Relaxed structures from a DFT study of amorphous V3Si; melt-quenched

They can include metastable forms, forms that only their symmetry keeps from distorting, and reference structures, such as a clean host or a free molecule. Many lattices were held, and may come from another functional. Learned potentials proposed many of the starting structures, and made any amorphous part.

A cell of the glass (35 Si and 105 V atoms), relaxed in PBEsol with its volume free:
140
Lattice="12.2272 0 0 0 12.2272 0 0 0 12.2272" pbc="T T T"
V 4.597 9.789 0.14
V 7.019 11.079 0.32
V 2.596 1.68 0.41
V 2.722 7.019 0.441
V 9.469 5.859 0.502
Si 5.165 7.309 0.486
Si 2.062 9.381 0.505
Si 0.423 2.949 0.654
V 0.14 5.665 0.655
V -0.001 10.541 0.743
V 8.763 8.452 0.865
Si 11.053 7.792 0.971
V 9.933 11.173 0.963
V 8.758 1.594 1.195
V 4.819 0.688 1.426
V 0.762 0.58 1.68
V 6.351 3.149 1.689
V 7.229 6.119 1.696
V 3.828 3.455 1.761
V 6.533 8.688 1.868
V 2.856 11.27 2.018
V 8.823 4.043 2.117
Si 11.187 4.279 2.223
Si 2.004 5.306 2.163
V 4.39 5.778 2.246
V 0.82 7.693 2.207
V 3.663 8.637 2.203
V 10.804 1.825 2.43
Si 5.21 10.664 2.364
V 6.989 0.264 2.519
Si 8.317 10.216 2.484
Si 2.949 1.429 2.856
V 10.294 6.526 2.862
V 10.648 9.196 3.034
Si 11.458 11.54 3.039
V 0.977 2.999 3.136
V 1.157 9.851 3.128
V 6.168 4.772 3.493
V 5.39 2.197 3.624
V 5.37 7.508 3.642
V 8.007 7.906 3.59
V 8.323 2.345 3.671
V 2.534 7.157 3.836
V 9.176 12.07 3.841
V 0.351 5.47 3.906
Si 8.429 5.322 4.09
V 4.559 12.207 4.13
V 2.953 4.349 4.164
V 1.527 12.14 4.185
V 3.658 9.932 4.349
V 6.678 10.312 4.344
V 10.474 3.836 4.546
V 11.201 1.208 4.817
V 0.402 7.865 4.939
Si 9.121 9.662 4.905
Si 6.902 0.68 4.98
V 9.779 7.159 5.069
V 2.905 1.968 5.214
Si 5.042 3.816 5.33
V 11.314 10.651 5.361
V 4.353 6.128 5.557
Si 1.473 10.054 5.593
V 0.838 3.343 5.72
Si 5.269 8.628 5.749
V 7.416 3.431 5.798
V 6.951 6.267 5.761
Si 1.847 5.84 5.918
Si 9.12 1.635 6.145
V 11.572 5.672 6.15
V 5.667 11.199 6.347
V 8.516 11.501 6.282
V 4.945 1.6 6.366
V 3.207 11.86 6.386
V 0.921 0.128 6.503
Si 9.1 5.093 6.519
V 2.976 8.109 6.49
V 7.452 8.99 6.544
V 3.274 3.973 6.893
Si 11.094 8.191 6.851
V 10.722 3.284 7.032
V 10.975 0.22 7.428
V 6.923 1.201 7.497
V 8.843 7.443 7.486
V 5.685 4.22 7.591
V 5.775 7.089 7.627
V 0.819 7.116 7.814
V 0.066 10.08 7.779
V 2.702 1.891 7.86
V 9.647 9.969 7.901
V 2.401 10.08 7.898
Si 0.353 2.072 7.985
V 1.038 4.47 7.988
V 3.272 6.133 8.121
V 4.862 9.421 8.096
V 8.539 3.103 8.271
Si 7.191 10.889 8.277
V 10.601 5.903 8.382
V 7.667 5.597 8.517
V 9.037 0.376 8.693
V 4.526 11.968 8.658
Si 5.046 2.137 8.859
V 1.41 12.174 8.991
V 7.205 8.434 9.107
V 11.251 8.309 9.337
V 2.258 8.052 9.409
Si 11.326 3.931 9.534
V 3.424 3.868 9.645
Si 5.362 5.606 9.551
V 11.014 1.522 9.796
V 6.891 0.621 9.944
V 6.63 3.571 9.996
V 1.012 5.664 10.009
V 10.99 11.269 9.962
Si 3.427 10.047 10.093
Si 3.084 1.375 10.183
V 5.84 10.333 10.214
V 9.053 4.75 10.271
V 4.834 7.937 10.308
V 8.581 10.152 10.33
V 1.011 2.738 10.387
V 9.083 7.481 10.379
V 0.908 10.044 10.401
Si 3.265 6.086 10.578
Si 8.761 2.311 10.676
Si 11.027 6.109 10.862
V 7.151 6.285 11.201
Si 8.929 0.05 11.284
Si 0.55 0.234 11.283
Si 5.02 0.035 11.358
V 0.541 7.831 11.489
Si 10.631 9.358 11.484
V 4.853 2.614 11.577
Si 6.913 8.735 11.57
V 2.71 11.655 11.764
V 5.088 5.006 11.977
V 10.413 3.628 12.085
V 10.889 1.222 12.222
V 6.864 1.454 12.191
V 7.631 3.945 12.205
V 2.501 4.311 12.176

A cell of the glass (35 Si and 105 V atoms), relaxed in PBEsol with its volume free:
140
Lattice="12.2339 0 0 0 12.2339 0 0 0 12.2339" pbc="T T T"
Si 11.948 3.247 0.113
Si 2.464 0.249 0.41
V 3.851 2.41 0.406
V 7.821 3.479 0.47
V 9.093 8.461 0.551
V 7.891 0.948 0.833
Si 5.564 4.513 0.753
V 6.078 7.892 0.837
V 0.76 10.715 0.83
V 5.293 0.032 0.938
Si 9.875 4.618 0.924
V 3.395 10.084 0.893
Si 3.578 7.613 1.016
V 10.307 11.041 0.967
V 7.893 10.586 1.062
Si 1.979 4 1.169
V 10.292 1.982 1.431
Si 0.43 6.637 1.491
V 1.135 1.851 1.779
Si 5.905 2.225 1.847
V 7.664 5.958 1.883
V 11.589 8.782 2.002
V 10.254 6.772 2.086
Si 5.819 10.072 2.072
V 11.964 4.398 2.24
Si 11.832 0.146 2.357
V 1.698 8.575 2.489
V 2.503 5.988 2.586
V 3.993 3.785 2.705
V 5.061 6.317 2.682
V 3.609 1.39 2.807
V 8.224 2.273 2.925
V 9.441 9.334 3.01
Si 4.146 11.253 2.969
V 6.49 0.136 3.123
V 6.617 4.238 3.109
V 6.999 8.241 3.088
V 4.051 8.715 3.085
V 1.773 11.073 3.084
V 9.431 12.138 3.066
V 9.557 4.395 3.423
V 11.186 2.259 3.623
V 1.555 3.448 3.591
V 0.092 6.422 3.823
Si 8.867 6.911 3.932
V 11.773 10.596 4.092
V 1.212 0.898 4.349
Si 7.873 10.703 4.287
V 5.77 2.308 4.44
V 2.763 7.038 4.688
V 5.58 10.142 4.695
V 7.01 5.775 4.845
V 10.728 8.254 4.787
Si 0.941 8.612 4.821
Si 11.747 4.29 4.885
V 4.343 5.128 4.865
Si 5.282 7.605 4.89
V 3.697 0.131 4.982
V 8.461 0.919 5.042
Si 10.969 0.493 5.23
Si 3.307 2.657 5.233
Si 7.969 3.474 5.215
V 1.859 4.911 5.508
V 7.877 8.554 5.508
Si 6.117 0.229 5.593
V 9.915 5.603 5.712
V 3.333 9.28 5.673
Si 1.594 11.118 5.735
V 9.811 10.518 5.78
V 0.676 2.437 5.981
V 10.148 2.852 6.255
V 12.2 6.562 6.33
V 5.707 3.894 6.372
V 12.054 9.599 6.742
V 5.713 8.992 6.939
V 7.426 10.981 6.925
V 4.492 11.091 6.854
V 6.229 6.585 6.978
V 3.905 6.744 6.976
V 2.381 0.858 7.086
V 4.687 1.54 7.098
V 7.466 1.862 7.124
Si 8.483 6.801 7.119
Si 9.567 0.481 7.252
V 1.697 8.001 7.321
V 10.533 7.945 7.417
V 12.095 12.124 7.394
V 12.03 4.086 7.456
V 3.386 3.747 7.649
V 7.844 4.423 7.576
Si 1.781 5.609 7.772
V 1.672 10.542 8.246
V 10.191 5.487 8.262
V 7.903 8.928 8.305
Si 10.179 10.229 8.313
V 3.682 9.16 8.393
Si 1.059 2.214 8.534
V 5.49 5.297 8.726
Si 5.896 2.906 8.778
Si 9.657 3.205 8.787
Si 3.619 11.833 8.886
V 5.969 0.488 8.958
Si 5.609 7.773 9.104
V 8.353 11.68 9.124
V 10.908 1.18 9.269
V 5.772 10.298 9.289
V 0.123 6.451 9.385
V 7.757 6.489 9.419
V 3.547 2.037 9.487
V 11.911 8.947 9.52
V 3.349 6.4 9.552
Si 1.922 8.312 9.748
Si 2.115 4.317 9.79
V 1.45 0.294 9.942
V 7.965 1.774 10.017
V 11.91 3.614 9.979
V 9.807 7.756 9.962
V 7.539 4.226 10.209
V 11.523 11.244 10.284
V 4.568 4.062 10.544
V 10.119 5.057 10.683
V 9.228 10.05 10.745
V 2.551 10.449 10.804
V 7.202 8.678 10.902
V 4.092 8.374 10.984
V 4.316 0.165 11.051
V 5.771 6.329 11.14
V 7.048 11.845 11.143
Si 9.581 0.252 11.292
V 1.852 2.478 11.341
V 9.796 2.68 11.284
V 5.97 2.092 11.371
V 0.83 5.366 11.626
V 8.341 6.3 11.841
Si 5.468 10.183 11.815
V 11.105 6.862 11.947
Si 11.357 9.278 11.853
V 12.056 0.775 11.984
V 1.431 8.097 12.077
V 3.417 5.465 12.158

A cell of the glass (35 Si and 105 V atoms), relaxed in PBEsol with its volume free:
140
Lattice="12.2136 0 0 0 12.2136 0 0 0 12.2136" pbc="T T T"
V 3.774 2.266 0.085
V 5.378 10.194 0.096
V 7.56 11.62 0.123
Si 2.087 6.577 0.213
Si 5.484 4.379 0.334
V 1.056 0.952 0.436
V 6.987 6.528 0.372
V 4.513 6.667 0.54
V 11.744 6.694 0.613
Si 4.945 0.188 0.948
V 9.547 3.1 0.958
Si 1.564 10.57 0.976
V 9.558 10.434 1.103
Si 7.265 9.18 1.314
V 6.271 2.173 1.389
V 3.174 4.687 1.402
V 11.992 8.902 1.632
Si 11.51 1.886 1.735
Si 11.711 4.381 1.658
V 9.411 7.982 1.707
V 8.625 1.069 1.912
V 2.625 0.501 2.037
V 9.39 5.507 1.963
V 2.475 8.311 2.005
V 7.306 4.255 2.063
V 3.779 10.522 2.141
V 11.525 11.602 2.075
V 1.599 2.983 2.316
V 5.112 8.421 2.319
Si 3.992 2.557 2.469
V 1.242 5.931 2.456
V 6.66 11.319 2.46
V 5.202 5.589 2.721
Si 7.292 6.866 2.726
Si 11.162 6.783 3.185
V 1.048 10.478 3.413
V 5.029 0.489 3.476
Si 9.131 3.554 3.505
V 9.067 11.446 3.486
V 10.741 9.314 3.641
V 0.721 1.066 3.706
V 10.242 1.399 3.729
V 7.703 9.276 3.751
Si 0.892 8.109 3.941
V 5.599 3.264 4.045
V 11.636 3.539 3.97
V 2.966 4.297 4.017
V 3.168 6.842 4.052
V 7.518 1.652 4.155
Si 5.275 10.116 4.179
Si 2.876 11.682 4.211
V 9.004 7.371 4.312
V 7.446 5.104 4.539
Si 11.332 11.533 4.647
V 3.158 1.786 4.683
V 5.964 7.523 4.679
V 0.668 5.576 4.802
V 3.029 9.351 4.948
V 10.092 5.383 5.126
Si 4.943 5.315 5.197
V 6.993 11.538 5.215
V 9.387 9.993 5.536
Si 5.486 1.462 5.625
V 9.314 0.351 5.752
V 1.441 2.918 5.77
V 11.289 7.429 5.765
Si 11.49 1.657 5.875
V 9.107 2.994 5.875
V 0.133 9.656 5.864
V 1.248 12.082 6.045
V 4.294 11.671 6.16
V 2.624 5.304 6.27
V 4.185 7.465 6.327
Si 1.662 7.687 6.3
V 6.366 9.321 6.322
V 6.545 3.486 6.398
V 4.018 3.364 6.574
V 11.957 4.247 6.605
V 8.339 7.636 6.691
Si 8.271 5.199 6.916
V 7.446 1.095 7.077
V 11.26 11.552 7.286
Si 2.653 1.369 7.363
V 5.973 5.838 7.379
Si 4.167 9.644 7.411
Si 10.353 9.051 7.465
V 1.794 10.277 7.489
V 10.447 6.245 7.745
V 9.67 1.44 7.841
V 0.809 5.972 7.904
Si 10.083 3.76 7.988
V 8.77 11.112 7.957
V 6.042 11.127 8.094
V 5.533 1.485 8.178
V 12.157 2.046 8.275
V 0.222 8.161 8.375
V 2.069 3.684 8.506
V 3.561 5.752 8.463
V 5.379 7.796 8.511
V 7.666 3.477 8.732
Si 5.102 3.872 8.686
V 7.72 8.963 8.662
V 3.582 11.732 8.735
V 2.588 8.222 8.772
V 1.141 0.287 9.323
V 9.672 7.979 9.526
V 11.621 10.031 9.463
V 3.789 1.89 9.553
Si 12.103 4.18 9.644
V 7.602 6.651 9.605
Si 10.827 0.303 9.703
V 7.929 0.609 9.656
Si 9.446 5.144 9.775
V 4.489 9.834 9.949
V 1.501 6.135 10.148
Si 1.88 10.299 10.063
V 9.707 2.648 10.215
V 11.443 6.64 10.224
V 5.784 5.54 10.319
Si 6.885 10.549 10.286
Si 3.873 7.087 10.445
V 9.387 10.696 10.591
V 5.481 0.317 10.718
Si 1.854 2.288 10.719
V 5.929 2.787 10.658
V 3.546 4.457 10.867
V 5.964 8.14 11.106
V 11.731 2.115 11.304
V 0.889 8.507 11.378
V 8.238 8.801 11.419
V 3.086 11.943 11.537
V 7.939 4.368 11.62
V 11.955 11.119 11.588
V 10.754 4.604 11.702
Si 10.706 8.852 11.718
Si 7.906 1.822 11.77
Si 9.314 6.583 11.806
V 3.281 9.008 11.983
V 10.015 0.545 12.129
V 1.231 4.198 12.132
